Relaxed structures: amorphous Si93Zr7 oxynitride with 69% N

A learned potential made each cell by melting and quenching, and DFT then relaxed it at 0 K.

A cell of the glass, with its volume free (N42O19Si38Zr3), relaxed in r2SCAN+rVV10:
102
Lattice="10.7814 0 0 0 10.7814 0 0 0 10.7814" pbc="T T T"
N 4.07 7.803 0.09
N 6.555 9.618 0.262
O 2.218 9.799 0.319
N 10.265 3.918 0.431
Si 0.595 9.849 0.406
N 10.775 8.162 0.726
Si 5.566 4.549 0.825
Si 7.703 0.979 0.934
O 4.72 0.174 1.346
N 2.423 4.076 1.414
O 8.28 2.361 1.487
O 4.946 3.158 1.451
N 7.826 7.894 1.592
N 0.495 0.133 1.745
Si 0.754 4.135 1.674
Si 9.268 3.542 1.913
N 5.644 5.838 1.889
O 2.21 7.277 1.977
Si 6.908 9.293 1.977
O 2.789 1.582 2.064
Si 0.624 7.266 2.148
Si 3.513 3.019 2.258
Zr 4.108 7.402 2.31
N 7.469 0.06 2.405
Si 2.061 0.174 2.507
N 0.353 5.596 2.464
N 10.769 2.944 2.667
Si 4.607 10.297 2.846
Zr 7.235 6.328 2.928
N 5.585 8.888 2.925
N 8.45 4.615 2.983
N 3.022 9.617 3.022
Si 0.061 1.295 3.063
O 9.43 1.038 3.735
Si 7.841 0.904 3.863
N 4.018 3.419 3.9
N 0.282 7.624 3.851
N 6.786 2.236 4.033
N 4.488 0.612 4.099
N 1.32 0.657 4.07
O 4.373 6.392 4.075
Si 0.655 5.734 4.218
Si 5.086 2.124 4.431
O 2.197 5.24 4.608
Si 8.764 4.839 4.706
Si 3.855 4.995 4.683
N 7.484 6.035 5.02
Si 0.099 8.648 5.136
Zr 2.783 10.368 5.069
N 10.282 5.153 5.237
O 9.492 9.351 5.589
N 7.899 0.69 5.659
Si 7.098 2.214 5.745
N 5.416 2.189 6.146
N 8.007 3.689 6.08
N 5.051 4.849 6.178
N 1.328 8.877 6.212
Si 6.724 5.299 6.319
O 4.062 10.144 6.605
Si 9.072 10.651 6.551
O 10.459 0.59 7.037
Si 4.83 3.39 7.167
N 1.802 6.266 7.214
N 3.182 3.635 7.59
Si 1.518 7.947 7.649
Si 8.689 4.099 7.669
N 7.512 5.358 7.905
N 2.296 0.841 7.983
Si 2.985 5.352 8.029
O 8.411 10.325 8.034
Si 3.431 10.317 8.057
N 10.216 4.546 8.273
O 4.224 6.381 8.346
Si 0.613 0.699 8.387
Si 0.63 5.712 8.391
O 5.795 3.109 8.469
Si 2.325 2.465 8.635
N 2.607 8.861 8.569
N 0.137 7.347 8.697
N 8.529 2.869 8.93
N 0.621 2.287 9.038
N 1.901 5.076 9.439
Si 9.121 10.201 9.473
N 0.045 10.259 9.52
N 4.339 10.363 9.502
Si 6.915 2.845 9.638
Si 10.152 3.345 9.577
Si 7.49 5.66 9.61
Si 4.738 6.623 9.896
N 6.445 6.964 9.873
O 8.706 8.608 9.851
O 3.105 2.698 10.041
Si 9.995 7.492 10.105
Si 3.298 9.056 10.124
O 8.95 6.228 10.22
N 6.496 1.436 10.536
N 4.389 5.055 10.485
Si 2.91 4.264 10.564
N 6.972 4.302 10.588
Si 5.432 0.083 10.66
O 8.845 0.314 10.767
Si 7.27 8.14 10.753

A cell of the glass, with its volume free (N42O19Si38Zr3), relaxed in r2SCAN+rVV10:
102
Lattice="10.4805 0 0 0 10.4805 0 0 0 10.4805" pbc="T T T"
Si 2.627 2.355 0.063
N 5.723 7.796 0.159
N 3.205 6.392 0.29
Si 4.925 6.191 0.476
Si 2.17 5.064 0.828
O 4.974 0.037 0.893
N 9.721 10.463 0.919
O 1.311 2.135 0.991
N 4.003 2.381 1.141
N 9.297 2.677 1.067
N 0.508 5.567 1.064
Si 9.295 5.863 1.099
O 8.985 7.456 1.278
Zr 2.564 8.354 1.43
Si 5.65 9.017 1.417
Si 10.446 1.432 1.515
O 5.028 5.146 1.69
N 6.71 3.021 1.776
N 2.385 10.31 1.767
Si 3.762 0.839 1.879
Si 5.178 3.488 1.986
Si 8.226 3.314 2.323
Zr 8.997 9.138 2.314
N 6.926 9.593 2.347
N 4.524 8.291 2.45
N 2.461 5.027 2.528
N 8.741 5.034 2.544
N 1.091 7.739 2.647
Si 1.049 6.012 2.667
O 6.831 6.768 2.989
N 0.346 1.017 3.184
Si 1.878 0.146 3.429
N 3.45 0.952 3.6
N 4.58 3.525 3.634
Si 5.431 7.382 3.552
Si 8.281 6.237 3.666
Si 3.558 4.882 3.869
Si 6.66 10.208 3.931
N 8.548 2.536 3.955
N 9.269 7.764 3.977
O 4.396 6.275 4.068
N 0.553 5.961 4.241
N 6.002 1.254 4.384
Si 0.635 7.753 4.423
Si 4.449 2.018 4.455
Si 10.152 1.983 4.463
N 8.267 10.103 4.452
O 0.573 3.306 4.618
N 1.617 9.367 4.565
N 6.217 8.509 4.85
Si 7.276 2.259 5.1
Si 8.126 8.34 5.137
Si 0.981 4.714 5.272
N 7.93 6.243 5.329
N 2.708 4.661 5.358
N 10.252 1.1 5.932
Si 8.824 0.185 6.03
O 3.946 2.292 5.98
O 3.881 8.526 6.128
Si 2.224 8.975 6.131
N 6.776 3.565 6.171
N 1.056 7.669 6.206
Si 6.966 5.282 6.269
O 5.426 6.271 6.292
Si 5.403 7.991 6.35
N 7.648 1.312 6.564
Si 3.238 3.622 6.613
O 0.118 5.113 6.609
N 8.771 9.038 6.568
Si 0.349 6.579 7.321
N 2.127 10.125 7.36
N 1.841 3.236 7.475
Si 7.004 2.473 7.641
O 4.269 4.366 7.642
Zr 0.954 1.357 7.748
N 6.544 8.257 7.749
N 6.878 5.518 7.936
Si 5.145 5.665 7.986
O 9.356 6.942 7.967
Si 8.329 8.228 7.963
N 4.273 7.075 8.446
O 5.681 1.855 8.492
N 1.503 6.065 8.532
Si 1.391 4.315 8.723
N 4.692 9.865 8.913
Si 2.913 10.068 8.894
N 9.677 1.243 9.035
N 7.789 3.218 9.007
Si 5.373 8.298 9.011
O 10.384 3.812 9.167
Si 2.707 7.081 9.232
O 8.78 9.025 9.285
N 2.558 1.151 9.392
Si 7.25 4.773 9.378
Si 5.678 0.614 9.539
N 2.364 8.655 9.734
Si 9.284 2.764 9.774
O 5.592 5.154 9.804
Si 8.871 0.032 9.917
O 7.191 0.305 9.999
N 2.434 3.971 10.051
O 8.321 5.413 10.362

A cell of the glass, with its volume free (N42O19Si38Zr3), relaxed in r2SCAN+rVV10:
102
Lattice="10.6491 0 0 0 10.6491 0 0 0 10.6491" pbc="T T T"
Si 2.28 0.904 0.1
O 1.336 7.693 0.222
Si 1.792 6.133 0.392
O 5.389 8.674 0.423
Si 4.844 4.91 0.495
Si 8.257 0.277 0.554
N 3.532 6.099 0.605
O 8.07 9.338 0.615
Zr 9.274 5.321 0.867
N 9.502 3.104 1.194
O 7.613 6.647 1.334
O 5.31 1.866 1.549
N 0.69 5.407 1.533
N 1.983 0.939 1.781
Zr 1.104 2.91 1.916
N 5.754 4.603 1.942
Zr 6.863 8.515 1.904
N 8.721 0.649 2.168
Si 8.65 2.326 2.577
Si 5.704 3.013 2.574
Si 6.905 5.741 2.561
N 2.603 4.262 2.829
N 8.4 4.955 2.867
O 9.658 8.789 3.122
Si 1.414 5.462 3.151
Si 1.869 0.441 3.371
N 7.157 2.595 3.415
N 6.26 7.059 3.391
O 6.773 9.758 3.417
N 1.578 7.179 3.479
Si 9.461 10.408 3.475
O 9.932 2.276 3.567
O 0.369 0.039 3.777
O 2.792 9.805 3.82
N 4.709 2.695 3.92
N 1.83 2.066 4.143
Si 3.148 3.252 4.081
Si 0.073 7.91 4.08
N 0.264 4.463 4.152
Si 9.278 5.194 4.249
Si 2.469 8.328 4.535
Si 0.301 2.796 4.716
N 9.722 6.758 4.68
Si 6.118 2.254 4.811
Si 5.652 7.455 4.894
N 8.709 0.011 5.041
Si 7.033 10.134 4.989
N 3.896 7.695 5.182
O 6.046 0.731 5.334
N 0.964 8.593 5.431
O 2.994 4.014 5.476
N 8.408 5.12 5.783
N 6.454 8.752 5.843
N 5.596 6.022 5.879
N 6.307 3.269 6.117
N 10.128 2.443 6.19
Si 6.832 4.911 6.308
Si 9.535 6.354 6.336
Si 9.31 0.78 6.555
Si 4.141 6.711 6.601
Si 0.265 8.807 6.986
Si 2.913 4.167 7.052
N 0.067 5.395 7.125
N 2.842 5.868 7.25
N 9.46 7.82 7.159
Si 10.594 3.639 7.371
N 10.521 10.459 7.429
Si 6.095 8.676 7.54
N 8.005 0.895 7.562
N 1.629 3.34 7.736
Si 5.754 3.336 7.721
O 4.818 7.681 7.721
O 4.205 3.675 7.814
N 6.765 4.687 8.019
Si 1.348 6.219 8.037
N 1.261 7.963 8.174
O 7.243 8.005 8.454
N 5.699 10.044 8.504
Si 6.827 0.717 8.647
O 5.737 2.006 8.64
Si 8.822 7.794 8.774
N 10.165 3.381 9.03
Si 10.371 10.482 9.189
Si 1.245 3.61 9.384
Si 7.251 5.419 9.446
O 9.665 9.01 9.468
N 1.424 5.345 9.568
N 8.73 6.301 9.607
Si 1.834 8.673 9.648
N 3.523 8.521 9.721
Si 4.629 9.805 9.835
N 1.351 10.328 9.848
N 9.439 0.963 10.112
Si 9.138 2.701 10.178
N 5.737 6.035 10.159
N 3.981 0.655 10.316
O 7.844 4.014 10.304
N 6.883 1.025 10.408
O 4.732 3.453 10.419
Si 4.526 7.277 10.425
Si 5.267 1.851 10.569
N 1.771 2.57 10.576

A cell of the glass, with its volume free (N42O19Si38Zr3), relaxed in r2SCAN+rVV10:
102
Lattice="10.7828 0 0 0 10.7828 0 0 0 10.7828" pbc="T T T"
Zr 1.333 1.361 0.096
N 8.233 7.895 0.071
O 8.232 0.576 0.224
O 6.206 9.822 0.249
Si 8.636 6.213 0.372
N 0.515 3.352 0.54
Si 4.405 3.208 0.61
N 7.079 5.472 0.708
N 8.517 3.17 0.811
Si 9.541 0.003 0.935
N 3.093 2.305 1.06
Si 6.008 6.669 1.372
Si 7.185 3.944 1.498
Si 2.76 9.394 1.518
N 5.795 2.873 1.61
Si 10.024 3.01 1.6
Si 5.881 9.578 1.831
N 1.835 10.775 1.761
N 10.342 1.296 1.919
Si 8.39 8.141 1.857
N 9.171 6.559 2.012
O 4.297 9.518 2.015
N 9.119 9.683 2.212
O 4.917 5.899 2.286
N 6.68 8.079 2.282
O 6.396 0.121 2.623
O 2.233 8.251 2.553
Si 3.004 2.431 2.816
Si 0.847 0.7 2.936
Si 5.787 1.6 2.915
O 10.072 4.05 2.872
O 3.256 4.046 3.002
N 7.472 4.466 3.13
Si 9.014 5.264 3.164
O 4.231 1.469 3.299
Si 4.152 5.258 3.58
N 1.64 1.959 3.79
O 0.564 7.05 3.948
Si 9.342 9.963 3.924
Si 2.084 7.562 3.989
N 0.281 10.358 4.181
O 8.986 8.414 4.277
N 6.608 2.069 4.365
N 3.289 6.468 4.361
Si 6.708 3.819 4.497
N 9.204 5.927 4.716
Si 10.047 7.347 4.822
N 5.142 4.598 4.872
N 8.515 0.058 5.154
Si 1.526 10.123 5.31
O 3.325 2.73 5.526
N 2.091 8.553 5.518
Si 1.678 2.198 5.615
Si 7.077 0.926 5.663
N 7.616 4.151 5.853
N 10.594 1.922 6.035
N 2.182 0.527 6.231
Si 4.417 3.66 6.201
Si 8.716 5.336 6.163
O 10.35 7.894 6.328
Zr 3.829 6.755 6.355
N 5.618 7.975 6.422
Si 9.452 0.784 6.489
N 5.819 0.146 6.705
N 1.412 3.462 6.801
N 1.738 6.338 6.812
Si 1.068 7.824 6.95
N 8.03 1.677 6.995
N 5.657 2.844 6.983
Si 7.277 3.241 7.229
N 9.829 4.699 7.249
Si 10.592 3.129 7.272
N 3.754 4.807 7.419
Si 6.895 7.553 7.437
Si 5.378 9.43 7.432
Si 1.914 4.853 7.524
N 8.045 6.393 7.455
O 10.04 10.504 7.638
Si 2.848 0.323 7.852
Si 5.445 1.433 7.89
N 3.787 9.614 8.102
O 3.874 1.51 8.224
N 1.233 8.674 8.422
Si 8.753 5.128 8.563
N 6.628 8.759 8.573
N 7.57 3.944 8.726
N 3.638 6.984 8.788
N 10.246 2.775 8.941
Si 0.342 10.181 8.904
N 1.634 0.522 8.963
O 1.437 4.765 9.106
Si 4.005 5.4 9.105
O 6.339 1.446 9.218
Si 2.889 8.478 9.152
Zr 8.226 2.087 9.733
Si 0.099 4.116 9.9
N 9.647 5.451 9.983
N 4.446 4.372 10.257
Si 6.713 8.496 10.257
N 10.615 10.434 10.48
O 2.77 8.893 10.731
O 5.542 7.397 10.751

A cell of the glass, with its volume free (N40O18Si37Zr2), relaxed in r2SCAN+rVV10:
97
Lattice="10.5056 0 0 0 10.5056 0 0 0 10.5056" pbc="T T T"
N 4.544 1.486 0.176
Si 7.992 1.158 0.514
O 0.571 2.261 0.458
O 5.154 7.18 0.493
Si 1.594 3.472 0.66
N 7.993 7.781 0.784
N 0.74 4.942 0.927
Si 5.046 5.65 0.991
Si 4.387 8.49 1.023
Si 7.92 6.038 1.073
O 5.747 9.527 1.063
O 7.372 2.483 1.152
Zr 10.328 8.903 1.321
N 6.559 5.123 1.535
N 1.618 9.925 1.547
Si 7.252 9.047 1.648
N 2.805 2.992 1.732
N 8.417 10.383 1.677
Si 4.152 1.821 1.824
Si 6.719 3.539 2.221
N 3.904 5.568 2.219
O 8.979 5.667 2.219
Si 0.031 5.363 2.443
N 3.573 8.363 2.478
N 5.131 3.037 2.634
Si 3.691 4.015 2.811
N 0.705 6.873 2.881
Si 2.703 9.82 2.885
N 3.903 0.565 2.971
O 6.818 8.626 3.161
N 9.915 1.524 3.302
Si 9.085 0.119 3.401
O 7.836 3.545 3.372
N 9.882 9.088 3.398
Zr 2.844 6.768 3.533
N 0.009 4.159 3.738
Si 9.26 2.908 3.903
N 2.772 4.303 4.22
Si 10.395 7.678 4.19
N 7.814 0.096 4.626
N 2.431 9.858 4.619
Si 6.762 9.218 4.7
Si 3.951 0.307 4.76
Si 1.284 3.85 4.778
O 9.344 6.757 4.999
O 1.151 7.761 5.255
N 5.247 9.694 5.341
N 3.589 6.437 5.379
N 8.869 2.711 5.563
O 7.327 8.064 5.7
Si 7.808 1.323 5.829
O 7.4 5.234 5.801
N 3.719 1.45 5.877
Si 3.271 4.854 6.012
N 6.481 2.393 6.114
O 4.618 3.996 6.113
Si 8.125 6.7 6.1
Si 1.828 9.039 6.053
Si 7.606 3.701 6.288
N 1.641 4.011 6.417
Si 4.824 2.449 6.544
Si 3.827 7.073 6.925
N 3.181 8.699 7.034
Si 4.878 9.189 6.989
O 0.58 9.283 7.201
O 5.331 7.599 7.273
N 8.244 0.818 7.432
N 3.359 5.634 7.673
N 8.554 6.576 7.741
N 8.227 3.664 7.948
Si 1.068 3.697 8.025
Si 8.989 2.145 8.218
N 0.2 2.229 8.151
O 4.549 2.449 8.195
N 5.648 10.028 8.258
Si 8.918 5.095 8.534
Si 7.395 10.247 8.482
Si 10.344 9.027 8.646
N 0.16 4.975 8.699
N 8.595 9.013 8.734
Si 3.289 5.194 9.254
N 2.288 1.038 9.443
Si 3.551 2.159 9.409
N 2.401 3.638 9.414
Si 8.583 7.389 9.413
Si 0.564 1.347 9.599
O 9.115 1.585 9.841
N 10.409 7.558 9.792
O 2.33 6.335 9.944
N 0.424 10.092 9.863
N 6.946 0.425 9.972
N 8.399 5.724 10.011
Si 0.718 6.005 9.976
Si 5.265 10.486 9.984
O 4.6 4.858 10.137
N 3.735 9.411 10.271
Si 2.209 10.139 10.412

A cell of the glass, with its volume free (N42O19Si38Zr3), relaxed in r2SCAN+rVV10:
102
Lattice="10.7274 0 0 0 10.7274 0 0 0 10.7274" pbc="T T T"
N 8.759 5.171 0.013
O 3.976 10.629 0.11
Si 7.712 2.707 0.239
Si 3.488 4.767 0.283
Si 10.451 5.05 0.286
O 9.287 2.409 0.431
O 7.208 1.153 0.588
N 7.313 9.431 0.707
Si 7.224 5.424 0.802
N 9.863 10.551 0.787
Zr 3.05 1.413 1.136
N 2.365 5.959 1.207
Si 8.2 10.707 1.349
N 1.03 2.171 1.384
N 6.989 3.758 1.422
Si 6.275 8.277 1.395
N 4.573 4.845 1.551
O 10.726 4.573 1.84
N 6.897 6.718 1.77
Si 0.344 9.969 1.798
N 1.941 10.243 1.956
Si 5.47 3.566 2.176
N 4.536 2.157 2.365
Si 3.198 5.413 2.526
Si 0.849 3.356 2.642
O 10.474 8.86 2.736
O 8.398 0.341 2.904
N 2.432 3.976 3.104
N 6.349 8.623 3.183
Si 7.164 7.056 3.451
O 8.798 7.112 3.517
Si 2.615 10.377 3.517
O 3.914 6.333 3.632
O 4.134 9.822 3.644
Si 3.575 2.8 3.766
O 5.136 3.943 3.848
N 2.578 1.33 3.861
Si 9.815 8.192 4.062
N 0.07 2.995 4.198
Si 5.531 9.481 4.449
Si 5.087 5.506 4.512
Si 8.224 10.704 4.481
N 6.563 6.116 4.634
O 1.691 9.787 4.732
O 8.971 9.33 4.831
N 6.579 0.134 5
O 0.247 7.646 4.979
O 8.977 4.932 5.093
Si 10.534 4.373 5.223
N 8.811 1.159 5.579
Si 2.581 1.44 5.58
N 3.5 2.874 5.551
Si 10.339 2.022 5.687
N 0.998 5.314 5.909
N 5.303 8.507 5.892
N 4.237 5.484 6.006
Si 1.191 6.964 6.093
N 2.726 7.805 6.12
N 3.555 0.091 6.19
Si 7.117 1.383 6.163
Si 2.415 9.494 6.191
N 1.061 1.393 6.415
Si 8.479 4.222 6.513
Si 4.258 7.138 6.458
N 7.132 3.109 6.551
N 10.029 3.392 6.668
Si 3.699 4.081 6.733
Si 5.754 8.648 7.533
N 1.525 9.815 7.643
Si 4.338 0.476 7.666
N 6.01 1.145 7.651
N 0.706 7.148 7.704
O 2.364 3.984 7.855
N 8.685 5.248 7.86
Si 1.429 0.778 8.027
Si 6.263 2.856 8.04
N 5.064 7.184 7.989
N 4.723 3.559 8.059
Zr 0.269 5.125 8.071
O 7.19 9.005 8.132
N 3.049 1.379 8.422
N 4.703 9.759 8.539
Si 1.052 8.507 8.656
Si 3.318 3.011 8.886
O 8.553 0.23 9.191
Si 7.852 4.954 9.261
N 0.431 1.051 9.44
N 7.291 3.213 9.369
O 10.439 9.055 9.4
Si 5.083 6.639 9.6
Zr 6.725 10.276 9.601
N 3.55 5.864 9.725
Si 9.98 10.54 9.782
O 0.217 3.76 9.936
N 2.351 8.359 9.877
N 6.472 5.738 9.969
Si 3.882 9.196 10.048
N 0.571 6.171 10.056
Si 2.139 6.715 10.435
N 3.199 3.159 10.537
Si 0.115 2.283 10.685
N 5.097 8.11 10.71
